Relaxed surfaces of CaMgO2 (R-3m)

Miller indices refer to the conventional cell with roughly a = 3.2 Å, c = 15.7 Å. A slab's termination, or an adsorbate's site, needn't be the most stable one. Unless it was free, the lattice is the bulk crystal's, which may come from another functional.

A (10-14) slab (7 Ca, 7 Mg and 14 O atoms), relaxed in r2SCAN+rVV10:
28
Lattice="3.1784 0 0 0 6.373 0 0 0 28.6688" pbc="T T F"
Ca 1.589 1.591 7.468
O 0 3.333 7.543
O 0 6.279 7.647
Mg 1.589 4.836 7.727
Mg 0 0.036 9.824
O 1.589 1.494 9.847
Ca 0 3.173 9.823
O 1.589 4.904 9.79
O 0 0.126 12.007
Mg 1.589 1.602 12.09
Ca 1.589 4.788 12.079
O 0 3.083 12.157
Ca 0 0 14.334
O 1.589 1.697 14.263
Mg 0 3.186 14.334
O 1.589 4.676 14.406
O 0 3.29 16.512
Ca 1.589 1.585 16.59
Mg 1.589 4.771 16.579
O 0 6.247 16.662
Ca 0 3.2 18.846
O 1.589 4.879 18.822
Mg 0 6.337 18.845
O 1.589 1.469 18.879
Mg 1.589 1.537 20.942
O 0 0.094 21.022
O 0 3.04 21.126
Ca 1.589 4.782 21.201
